Relaxed structures from a DFT study of the gas-phase oxidative addition Ru(cymene) + NH3 → RuH(cymene)(NH2); cymene: p-cymene

They can include metastable forms and fragments. Learned potentials proposed many of the starting structures.

A free molecule (10 C, 17 H, 1 N and 1 Ru atoms, singlet), relaxed in ωB97X-D3(BJ):
29
pbc="F F F"
Ru -0.247 0.324 1.323
C 2.868 0.862 2.231
H 2.79 0.29 3.167
H 3.902 0.776 1.858
H 2.67 1.919 2.458
C 1.893 0.343 1.207
C 1.479 -1.019 1.215
H 1.822 -1.676 2.016
C 0.487 -1.466 0.315
H 0.069 -2.468 0.422
C -0.109 -0.56 -0.611
C -1.242 -1.031 -1.504
H -1.707 -1.886 -0.985
C -2.325 0.032 -1.707
H -3.186 -0.4 -2.242
H -1.957 0.876 -2.313
H -2.67 0.426 -0.739
C -0.677 -1.527 -2.842
H -0.184 -0.704 -3.387
H 0.068 -2.324 -2.692
H -1.48 -1.923 -3.483
C 0.467 0.752 -0.76
H 0.05 1.448 -1.49
C 1.442 1.195 0.137
H 1.781 2.233 0.103
H -0.949 -0.483 2.537
N -1.438 1.72 1.817
H -1.522 2.625 1.371
H -2.096 1.646 2.578

The reactants' complex (10 C, 17 H, 1 N and 1 Ru atoms, triplet), relaxed in ωB97X-D3(BJ):
29
pbc="F F F"
Ru -0.092 0.505 1.457
C 3.098 -0.108 2.351
H 3.209 0.835 2.906
H 4.075 -0.356 1.902
H 2.845 -0.9 3.073
C 2.033 0.012 1.29
C 1.293 -1.132 0.862
H 1.482 -2.102 1.33
C 0.318 -1.021 -0.166
H -0.246 -1.911 -0.458
C 0.04 0.228 -0.788
C -0.986 0.346 -1.904
H -1.127 1.424 -2.091
C -0.457 -0.291 -3.196
H 0.512 0.147 -3.482
H -1.162 -0.145 -4.031
H -0.307 -1.375 -3.064
C -2.352 -0.232 -1.519
H -3.078 -0.104 -2.338
H -2.287 -1.311 -1.301
H -2.747 0.278 -0.626
C 0.782 1.369 -0.367
H 0.588 2.338 -0.834
C 1.774 1.263 0.654
H 2.327 2.152 0.967
N -2.133 0.077 2.248
H -2.096 -0.257 3.205
H -2.587 -0.635 1.686
H -2.719 0.905 2.235
